Relaxed structures: C2/m CuAl(001) on P4/nmm SnO(001)

3 cells of CuAl(001) on 5 of SnO(001), with [130] along [120]; the film is strained by +0.6% and −1.5% in the plane and +0.3% along its normal. The learned potential PET-MAD placed the film on the substrate, for up to three pairs of terminations. DFT then relaxed up to 6 Å on each side of the interface, with the rest of the substrate held and the rest of the film rigid, and the same atoms of each slab alone.

The strained slab of C2/m CuAl(001) alone (45 Al and 45 Cu atoms), relaxed in r2SCAN+rVV10:
90
Lattice="3.7972 7.5945 0 -7.5945 3.7972 0 0 0 28.8" pbc="T T F"
Cu -3.294 3.038 6.662
Cu -5.438 4.433 6.741
Cu 0.891 4.433 6.741
Cu -4.56 6.835 6.662
Cu 1.769 6.835 6.662
Cu -0.375 8.23 6.741
Al -7.48 3.752 7.802
Al -1.151 3.752 7.802
Al -2.417 7.549 7.802
Al -2.245 1.278 7.907
Al -3.511 5.075 7.907
Al -4.776 8.872 7.907
Al -6.293 6.257 8.238
Al 0.036 6.257 8.238
Al -1.23 10.055 8.238
Cu -0.646 1.812 9.581
Cu -2.847 3.186 9.594
Cu -1.912 5.609 9.581
Cu -4.113 6.983 9.594
Cu 2.216 6.983 9.594
Cu -3.178 9.406 9.582
Al -6.939 3.935 10.836
Al -0.611 3.935 10.836
Al -1.876 7.732 10.836
Cu -4.914 2.498 10.89
Al -4.159 4.857 10.872
Al 2.169 4.857 10.872
Cu -6.179 6.295 10.89
Cu 0.149 6.295 10.89
Al 0.904 8.654 10.872
Cu -0.689 1.805 12.163
Cu -2.869 3.171 12.247
Cu -1.955 5.602 12.163
Cu -4.135 6.968 12.247
Cu 2.193 6.968 12.247
Cu -3.22 9.399 12.163
Al -4.874 2.528 13.471
Al -6.14 6.325 13.471
Al 0.189 6.325 13.471
Al -7.413 3.777 13.702
Al -1.085 3.777 13.702
Al -2.35 7.574 13.702
Al -2.355 1.227 13.931
Al -3.621 5.024 13.931
Al -4.886 8.822 13.931
Cu -0.21 1.951 15.237
Cu -5.625 4.381 15.155
Cu 0.704 4.381 15.155
Cu -1.476 5.748 15.237
Cu -0.562 8.178 15.155
Cu -2.742 9.546 15.237
Cu -2.311 1.255 16.515
Al -4.323 2.696 16.49
Al -1.571 3.614 16.54
Cu -3.577 5.053 16.515
Al -5.589 6.493 16.49
Al 0.74 6.493 16.49
Al -2.836 7.412 16.54
Al 3.492 7.412 16.54
Cu -4.842 8.85 16.515
Cu -0.254 1.943 17.844
Cu -5.682 4.352 17.791
Cu 0.647 4.352 17.791
Cu -1.519 5.741 17.844
Cu -0.619 8.149 17.791
Cu -2.785 9.538 17.844
Al -2.272 1.269 19.04
Al -3.538 5.066 19.04
Al -4.804 8.863 19.04
Al -4.788 2.54 19.302
Al -6.054 6.337 19.302
Al 0.275 6.337 19.302
Al -7.341 3.798 19.543
Al -1.012 3.798 19.543
Al -2.278 7.595 19.543
Cu -3.03 3.126 20.821
Cu -4.295 6.923 20.821
Cu 2.033 6.923 20.821
Cu -5.135 4.534 20.89
Cu 1.194 4.534 20.89
Cu -0.072 8.331 20.89
Al -1.596 1.495 21.898
Al -2.862 5.292 21.898
Al -4.128 9.089 21.898
Cu -7.241 3.834 22.028
Cu -0.913 3.834 22.028
Cu -2.179 7.631 22.028
Al 1.058 2.38 22.056
Al -0.208 6.177 22.056
Al -1.474 9.974 22.056

The interface (45 Al, 45 Cu, 50 O and 50 Sn atoms), relaxed in r2SCAN+rVV10:
190
Lattice="3.7972 7.5945 0 -7.5945 3.7972 0 0 0 53.76" pbc="T T F"
Sn -3.802 1.901 7.273
Sn -0.005 1.901 7.273
Sn -3.802 5.698 7.273
Sn -0.005 5.698 7.273
Sn -3.802 9.496 7.273
O -0.006 0.004 8.435
O -1.905 1.902 8.435
O -3.803 3.801 8.435
O -0.006 3.801 8.435
O -5.702 5.699 8.435
O -1.905 5.699 8.435
O 1.892 5.699 8.435
O -3.803 7.598 8.435
O -0.006 7.598 8.435
O -1.905 9.496 8.435
Sn -5.7 3.8 9.587
Sn -1.903 3.8 9.587
Sn 1.894 3.8 9.587
Sn -1.903 7.598 9.587
Sn 1.894 7.598 9.587
Sn -3.797 1.899 12.179
Sn 0 1.899 12.179
Sn -3.797 5.696 12.179
Sn 0 5.696 12.179
Sn -3.797 9.493 12.179
O 0 0 13.33
O -1.899 1.899 13.33
O -3.797 3.797 13.33
O 0 3.797 13.33
O -5.696 5.696 13.33
O -1.899 5.696 13.33
O 1.899 5.696 13.33
O -3.797 7.594 13.33
O 0 7.594 13.33
O -1.899 9.493 13.33
Sn -5.696 3.797 14.482
Sn -1.899 3.797 14.482
Sn 1.899 3.797 14.482
Sn -1.899 7.594 14.482
Sn 1.899 7.594 14.482
Sn -3.797 1.899 16.949
Sn 0 1.899 16.949
Sn -3.797 5.696 16.949
Sn 0 5.696 16.949
Sn -3.797 9.493 16.949
O 0 0 18.101
O -1.899 1.899 18.101
O -3.797 3.797 18.101
O 0 3.797 18.101
O -5.696 5.696 18.101
O -1.899 5.696 18.101
O 1.899 5.696 18.101
O -3.797 7.594 18.101
O 0 7.594 18.101
O -1.899 9.493 18.101
Sn -5.696 3.797 19.253
Sn -1.899 3.797 19.253
Sn 1.899 3.797 19.253
Sn -1.899 7.594 19.253
Sn 1.899 7.594 19.253
Sn -3.797 1.899 21.72
Sn 0 1.899 21.72
Sn -3.797 5.696 21.72
Sn 0 5.696 21.72
Sn -3.797 9.493 21.72
O 0 0 22.872
O -1.899 1.899 22.872
O -3.797 3.797 22.872
O 0 3.797 22.872
O -5.696 5.696 22.872
O -1.899 5.696 22.872
O 1.899 5.696 22.872
O -3.797 7.594 22.872
O 0 7.594 22.872
O -1.899 9.493 22.872
Sn -5.696 3.797 24.023
Sn -1.899 3.797 24.023
Sn 1.899 3.797 24.023
Sn -1.899 7.594 24.023
Sn 1.899 7.594 24.023
Sn -0.015 1.895 26.559
Sn -3.84 5.737 26.552
Sn 0.057 5.745 26.628
Sn -3.877 9.436 26.628
Sn 0.035 9.436 26.56
O -3.805 3.792 27.596
O -1.905 5.777 27.643
O -1.91 9.399 27.638
O -0.043 3.829 27.659
O -5.731 5.672 27.735
O -3.783 11.351 27.667
O -1.879 1.909 27.763
O 1.889 5.688 27.931
O -3.856 7.554 27.854
O 0.042 7.624 27.858
Sn -5.696 3.756 28.781
Sn -1.912 3.832 28.8
Sn -1.912 7.591 28.838
Sn 1.799 3.741 28.983
Sn 1.98 7.636 28.994
Cu -0.414 0.733 31.112
Cu -5.977 3.082 31.145
Cu 0.4 3.065 31.075
Cu -0.935 6.868 31.145
Cu -1.638 4.515 31.178
Cu -2.888 8.317 31.17
Al -1.791 2.355 32.328
Al -5.812 5.243 32.29
Al 0.528 5.239 32.261
Al -0.698 9.066 32.313
Al -4.333 9.942 32.291
Cu -3.814 3.795 32.405
Al -3.122 6.122 32.351
Cu -5.067 7.601 32.382
Cu 1.241 7.588 32.358
Cu -5.893 3.106 33.647
Cu 0.449 3.109 33.636
Cu -0.836 6.908 33.644
Cu -0.514 0.667 33.694
Cu -1.769 4.473 33.705
Cu -3.027 8.262 33.701
Al 1.288 7.619 34.942
Al -3.764 3.819 34.959
Al -5.018 7.6 34.951
Al 0.048 5.081 35.146
Al -6.295 5.077 35.155
Al -1.236 8.874 35.172
Al -1.256 2.542 35.394
Al -2.518 6.327 35.411
Al -3.797 10.131 35.387
Cu -3.258 1.88 36.656
Cu -5.438 3.247 36.739
Cu 0.89 3.247 36.739
Cu -4.524 5.677 36.656
Cu 1.805 5.677 36.656
Cu -0.375 7.044 36.739
Cu -1.21 2.551 38.016
Al -3.223 3.992 37.991
Al -6.799 4.91 38.041
Al -0.47 4.91 38.041
Cu -2.476 6.348 38.016
Al -4.488 7.789 37.991
Al 1.84 7.789 37.991
Al -1.736 8.707 38.041
Cu -3.742 10.145 38.016
Cu -3.314 1.859 39.291
Cu -4.579 5.656 39.291
Cu 1.749 5.656 39.291
Cu -5.494 3.225 39.375
Cu 0.835 3.225 39.375
Cu -0.431 7.022 39.375
Al -1.17 2.582 40.599
Al -2.436 6.379 40.599
Al -3.701 10.176 40.599
Al -3.71 3.831 40.83
Al -4.975 7.628 40.83
Al 1.353 7.628 40.83
Al -6.245 5.078 41.059
Al 0.083 5.078 41.059
Al -1.183 8.876 41.059
Cu -0.657 0.633 42.283
Cu -2.826 2.015 42.325
Cu -1.923 4.43 42.283
Cu -4.092 5.813 42.325
Cu 2.237 5.813 42.325
Cu -3.189 8.227 42.283
Al -0.602 2.758 43.62
Cu -6.183 5.116 43.577
Cu 0.146 5.116 43.577
Al -1.868 6.555 43.62
Cu -1.12 8.913 43.577
Al -3.133 10.352 43.62
Al -4.178 3.675 43.653
Al -5.444 7.472 43.653
Al 0.885 7.472 43.653
Cu -0.682 0.62 44.918
Cu -1.948 4.417 44.918
Cu -3.214 8.214 44.918
Cu -2.852 2.006 44.968
Cu -4.118 5.803 44.968
Cu 2.211 5.803 44.968
Al -6.203 5.104 46.141
Al 0.126 5.104 46.141
Al -1.14 8.902 46.141
Al -1.033 2.611 46.547
Al -2.298 6.409 46.547
Al -3.564 10.206 46.547
Al -3.748 3.815 46.555
Al -5.014 7.612 46.555
Al 1.315 7.612 46.555

The strained slab of C2/m CuAl(001) alone (45 Al and 45 Cu atoms), relaxed in r2SCAN+rVV10:
90
Lattice="3.7972 7.5945 0 -7.5945 3.7972 0 0 0 28.8" pbc="T T F"
Cu -0.361 0.731 6.7
Cu -6.015 3.065 6.672
Cu 0.314 3.065 6.672
Cu -1.626 4.528 6.7
Cu -0.952 6.862 6.672
Cu -2.892 8.325 6.7
Al -5.787 5.25 7.735
Al 0.541 5.25 7.735
Al -0.725 9.048 7.735
Al -1.826 2.352 7.776
Al -3.092 6.149 7.776
Al -4.358 9.946 7.776
Cu -3.819 3.797 7.919
Cu -5.085 7.594 7.919
Cu 1.244 7.594 7.919
Cu -0.506 0.682 9.249
Cu -5.883 3.108 9.2
Cu 0.445 3.108 9.2
Cu -1.772 4.479 9.248
Cu -0.821 6.905 9.2
Cu -3.038 8.277 9.248
Al -3.754 3.821 10.46
Al -5.02 7.619 10.46
Al 1.309 7.618 10.46
Al -6.271 5.088 10.652
Al 0.058 5.088 10.652
Al -1.208 8.885 10.652
Al -1.257 2.542 10.903
Al -2.522 6.339 10.903
Al -3.788 10.136 10.903
Cu -3.244 1.888 12.155
Cu -5.425 3.256 12.238
Cu 0.904 3.256 12.238
Cu -4.51 5.686 12.155
Cu 1.819 5.686 12.155
Cu -0.362 7.053 12.238
Cu -1.197 2.559 13.515
Al -3.209 4 13.49
Al -6.785 4.919 13.54
Al -0.456 4.919 13.54
Cu -2.463 6.357 13.515
Al -4.475 7.798 13.49
Al 1.854 7.798 13.49
Al -1.722 8.716 13.54
Cu -3.728 10.154 13.515
Cu -3.3 1.867 14.79
Cu -4.566 5.664 14.79
Cu 1.763 5.664 14.79
Cu -5.481 3.233 14.874
Cu 0.848 3.233 14.874
Cu -0.418 7.031 14.874
Al -1.156 2.591 16.098
Al -2.422 6.388 16.098
Al -3.688 10.185 16.098
Al -3.696 3.839 16.329
Al -4.962 7.636 16.329
Al 1.367 7.636 16.329
Al -6.232 5.087 16.558
Al 0.097 5.087 16.558
Al -1.169 8.884 16.558
Cu -0.644 0.641 17.782
Cu -2.812 2.024 17.824
Cu -1.909 4.438 17.782
Cu -4.078 5.821 17.824
Cu 2.251 5.821 17.824
Cu -3.175 8.236 17.782
Al -0.588 2.767 19.119
Cu -6.169 5.124 19.076
Cu 0.16 5.124 19.076
Al -1.854 6.564 19.119
Cu -1.106 8.922 19.076
Al -3.12 10.361 19.119
Al -4.165 3.683 19.152
Al -5.431 7.481 19.152
Al 0.898 7.481 19.152
Cu -0.669 0.629 20.417
Cu -1.935 4.426 20.417
Cu -3.2 8.223 20.417
Cu -2.839 2.015 20.467
Cu -4.105 5.812 20.467
Cu 2.224 5.812 20.467
Al -6.19 5.113 21.64
Al 0.139 5.113 21.64
Al -1.127 8.91 21.64
Al -1.019 2.62 22.046
Al -2.285 6.417 22.046
Al -3.551 10.214 22.046
Al -3.734 3.824 22.054
Al -5 7.621 22.054
Al 1.329 7.621 22.054

The interface (45 Al, 45 Cu, 50 O and 50 Sn atoms), relaxed in r2SCAN+rVV10:
190
Lattice="3.7972 7.5945 0 -7.5945 3.7972 0 0 0 53.76" pbc="T T F"
Sn -3.802 1.901 7.196
Sn -0.005 1.901 7.196
Sn -3.802 5.698 7.196
Sn -0.005 5.698 7.196
Sn -3.802 9.496 7.196
O -0.006 0.004 8.357
O -1.905 1.902 8.358
O -3.803 3.801 8.357
O -0.006 3.801 8.357
O -5.702 5.699 8.358
O -1.905 5.699 8.358
O 1.892 5.699 8.358
O -3.803 7.598 8.357
O -0.006 7.598 8.357
O -1.905 9.496 8.358
Sn -5.7 3.8 9.51
Sn -1.903 3.8 9.51
Sn 1.894 3.8 9.51
Sn -1.903 7.598 9.51
Sn 1.894 7.598 9.51
Sn -3.797 1.899 12.101
Sn 0 1.899 12.101
Sn -3.797 5.696 12.101
Sn 0 5.696 12.101
Sn -3.797 9.493 12.101
O 0 0 13.253
O -1.899 1.899 13.253
O -3.797 3.797 13.253
O 0 3.797 13.253
O -5.696 5.696 13.253
O -1.899 5.696 13.253
O 1.899 5.696 13.253
O -3.797 7.594 13.253
O 0 7.594 13.253
O -1.899 9.493 13.253
Sn -5.696 3.797 14.405
Sn -1.899 3.797 14.405
Sn 1.899 3.797 14.405
Sn -1.899 7.594 14.405
Sn 1.899 7.594 14.405
Sn -3.797 1.899 16.872
Sn 0 1.899 16.872
Sn -3.797 5.696 16.872
Sn 0 5.696 16.872
Sn -3.797 9.493 16.872
O 0 0 18.024
O -1.899 1.899 18.024
O -3.797 3.797 18.024
O 0 3.797 18.024
O -5.696 5.696 18.024
O -1.899 5.696 18.024
O 1.899 5.696 18.024
O -3.797 7.594 18.024
O 0 7.594 18.024
O -1.899 9.493 18.024
Sn -5.696 3.797 19.175
Sn -1.899 3.797 19.175
Sn 1.899 3.797 19.175
Sn -1.899 7.594 19.175
Sn 1.899 7.594 19.175
Sn -3.797 1.899 21.643
Sn 0 1.899 21.643
Sn -3.797 5.696 21.643
Sn 0 5.696 21.643
Sn -3.797 9.493 21.643
O 0 0 22.794
O -1.899 1.899 22.794
O -3.797 3.797 22.794
O 0 3.797 22.794
O -5.696 5.696 22.794
O -1.899 5.696 22.794
O 1.899 5.696 22.794
O -3.797 7.594 22.794
O 0 7.594 22.794
O -1.899 9.493 22.794
Sn -5.696 3.797 23.946
Sn -1.899 3.797 23.946
Sn 1.899 3.797 23.946
Sn -1.899 7.594 23.946
Sn 1.899 7.594 23.946
Sn 0.047 1.953 26.422
Sn 0.082 5.67 26.434
Sn -3.829 5.774 26.421
Sn 0.007 9.439 26.448
Sn -3.809 9.434 26.476
O -3.785 3.782 27.542
O -0.134 3.816 27.488
O -5.686 5.674 27.546
O -1.923 5.719 27.534
O 1.938 5.835 27.494
O -1.891 1.865 27.613
O -7.515 3.805 27.565
O -1.853 9.435 27.644
O -3.77 7.587 27.678
O 0.035 7.582 27.661
Sn -1.903 3.835 28.608
Sn -5.662 3.821 28.697
Sn -1.878 7.545 28.683
Sn 2.004 7.574 28.653
Sn -5.585 7.29 29.24
Al -0.099 2.644 31.068
Cu -2.292 4.068 31.113
Cu 2.687 7.877 31.129
Al -2.821 10.267 31.142
Al -4.387 5.518 31.153
Al 1.95 5.483 31.232
Al -1.573 6.457 31.194
Cu -3.615 7.903 31.285
Al -3.027 1.755 31.447
Cu -0.231 4.754 32.402
Cu -4.405 3.433 32.513
Cu -6.587 4.764 32.477
Cu 0.634 7.16 32.496
Cu -1.519 8.602 32.463
Cu -5.651 7.172 32.618
Al -2.373 4.059 33.692
Al 2.652 7.841 33.697
Al -3.662 7.855 33.774
Al 0.143 2.791 34.014
Al -1.095 6.585 34.026
Al -2.385 10.394 34.011
Al -4.908 5.331 34.252
Al 1.403 5.306 34.254
Al 0.121 9.132 34.28
Cu -1.656 2.187 35.455
Cu -7.067 4.601 35.541
Cu -2.906 5.987 35.47
Cu -2 8.408 35.544
Cu -4.193 9.794 35.477
Cu -0.74 4.592 35.562
Al -2.942 3.869 36.816
Cu -4.953 5.306 36.841
Cu 1.376 5.306 36.841
Al -4.208 7.666 36.816
Al 2.121 7.666 36.816
Cu 0.11 9.103 36.841
Al -5.695 2.952 36.866
Al 0.634 2.952 36.866
Al -0.632 6.749 36.866
Cu -1.589 2.217 38.116
Cu -2.855 6.014 38.116
Cu -4.121 9.811 38.116
Cu -6.993 4.618 38.2
Cu -0.665 4.618 38.2
Cu -1.93 8.415 38.2
Al -5.004 5.306 39.424
Al 1.325 5.306 39.424
Al 0.059 9.104 39.424
Al -2.456 4.032 39.656
Al -3.722 7.829 39.656
Al 2.607 7.829 39.656
Al 0.09 2.755 39.884
Al -1.176 6.552 39.884
Al -2.442 10.349 39.884
Cu -4.25 3.442 41.108
Cu -5.516 7.239 41.108
Cu 0.813 7.239 41.108
Cu -2.06 2.047 41.191
Cu -3.326 5.844 41.191
Cu -4.591 9.641 41.191
Al -5.562 5.108 42.437
Al 0.766 5.108 42.437
Al -0.5 8.905 42.437
Al -0.696 0.397 42.496
Cu 0.035 2.751 42.45
Al -1.962 4.195 42.496
Cu -1.231 6.548 42.45
Al -3.227 7.992 42.496
Cu -2.496 10.346 42.45
Cu -2.042 2.06 43.734
Cu -4.213 3.445 43.714
Cu -3.307 5.857 43.734
Cu -5.478 7.242 43.714
Cu 0.851 7.242 43.714
Cu -4.573 9.654 43.734
Al -0.072 2.716 45.031
Al -1.338 6.513 45.031
Al -2.604 10.311 45.031
Al -4.924 5.318 45.371
Al 1.405 5.318 45.371
Al 0.139 9.115 45.371
Al -2.53 4.006 45.478
Al -3.796 7.803 45.478
Al 2.533 7.803 45.478
Cu -6.841 4.679 46.544
Cu -0.512 4.679 46.544
Cu -1.778 8.476 46.544
Cu -4.668 3.293 46.613
Cu -5.934 7.09 46.613
Cu 0.395 7.09 46.613

The strained slab of C2/m CuAl(001) alone (45 Al and 45 Cu atoms), relaxed in r2SCAN+rVV10:
90
Lattice="3.7972 7.5945 0 -7.5945 3.7972 0 0 0 28.8" pbc="T T F"
Al -0.084 2.612 6.668
Cu -2.058 4.063 6.708
Al -1.349 6.409 6.668
Cu -3.324 7.861 6.708
Cu 3.005 7.861 6.708
Al -2.615 10.206 6.668
Al -2.748 1.724 6.825
Al -4.014 5.521 6.825
Al 2.315 5.521 6.825
Cu -6.295 4.76 7.823
Cu 0.034 4.76 7.823
Cu -1.232 8.558 7.823
Cu -4.161 3.362 7.912
Cu -5.426 7.16 7.912
Cu 0.902 7.16 7.912
Al -2.153 4.031 9.193
Al -3.419 7.829 9.193
Al 2.91 7.829 9.193
Al 0.385 2.768 9.428
Al -0.881 6.565 9.428
Al -2.146 10.363 9.428
Al -4.689 5.296 9.707
Al 1.64 5.296 9.707
Al 0.374 9.093 9.707
Cu -1.406 2.171 10.927
Cu -2.672 5.968 10.927
Cu -3.937 9.765 10.927
Cu -6.817 4.587 10.987
Cu -0.488 4.587 10.987
Cu -1.754 8.384 10.987
Al -5.455 2.932 12.31
Al 0.874 2.932 12.31
Al -2.702 3.849 12.26
Cu -4.713 5.286 12.285
Cu 1.616 5.286 12.285
Al -0.392 6.729 12.31
Al -3.967 7.646 12.26
Al 2.361 7.646 12.26
Cu 0.35 9.083 12.285
Cu -1.349 2.197 13.56
Cu -6.753 4.598 13.644
Cu -0.424 4.598 13.644
Cu -2.615 5.994 13.56
Cu -1.69 8.395 13.644
Cu -3.881 9.791 13.56
Al -4.764 5.286 14.868
Al 1.565 5.286 14.868
Al 0.299 9.084 14.868
Al -2.216 4.012 15.1
Al -3.481 7.809 15.1
Al 2.847 7.809 15.1
Al 0.33 2.734 15.328
Al -0.935 6.532 15.328
Al -2.201 10.329 15.328
Cu -1.82 2.027 16.634
Cu -4.009 3.422 16.552
Cu -3.085 5.824 16.634
Cu -5.275 7.219 16.552
Cu 1.054 7.219 16.552
Cu -4.351 9.621 16.634
Al -0.456 0.377 17.94
Cu 0.276 2.731 17.894
Al -1.721 4.174 17.94
Al -5.322 5.088 17.881
Al 1.007 5.088 17.881
Cu -0.99 6.528 17.894
Al -2.987 7.972 17.94
Al -0.259 8.885 17.881
Cu -2.256 10.325 17.894
Cu -1.801 2.04 19.178
Cu -3.972 3.425 19.158
Cu -3.067 5.837 19.178
Cu -5.238 7.222 19.158
Cu 1.091 7.222 19.158
Cu -4.333 9.634 19.178
Al 0.168 2.696 20.475
Al -1.098 6.493 20.475
Al -2.363 10.29 20.475
Al -4.683 5.298 20.815
Al 1.645 5.298 20.815
Al 0.38 9.095 20.815
Al -2.29 3.986 20.922
Al -3.555 7.783 20.922
Al 2.773 7.783 20.922
Cu -6.601 4.658 21.988
Cu -0.272 4.658 21.988
Cu -1.538 8.456 21.988
Cu -4.428 3.272 22.056
Cu -5.694 7.07 22.056
Cu 0.635 7.07 22.056
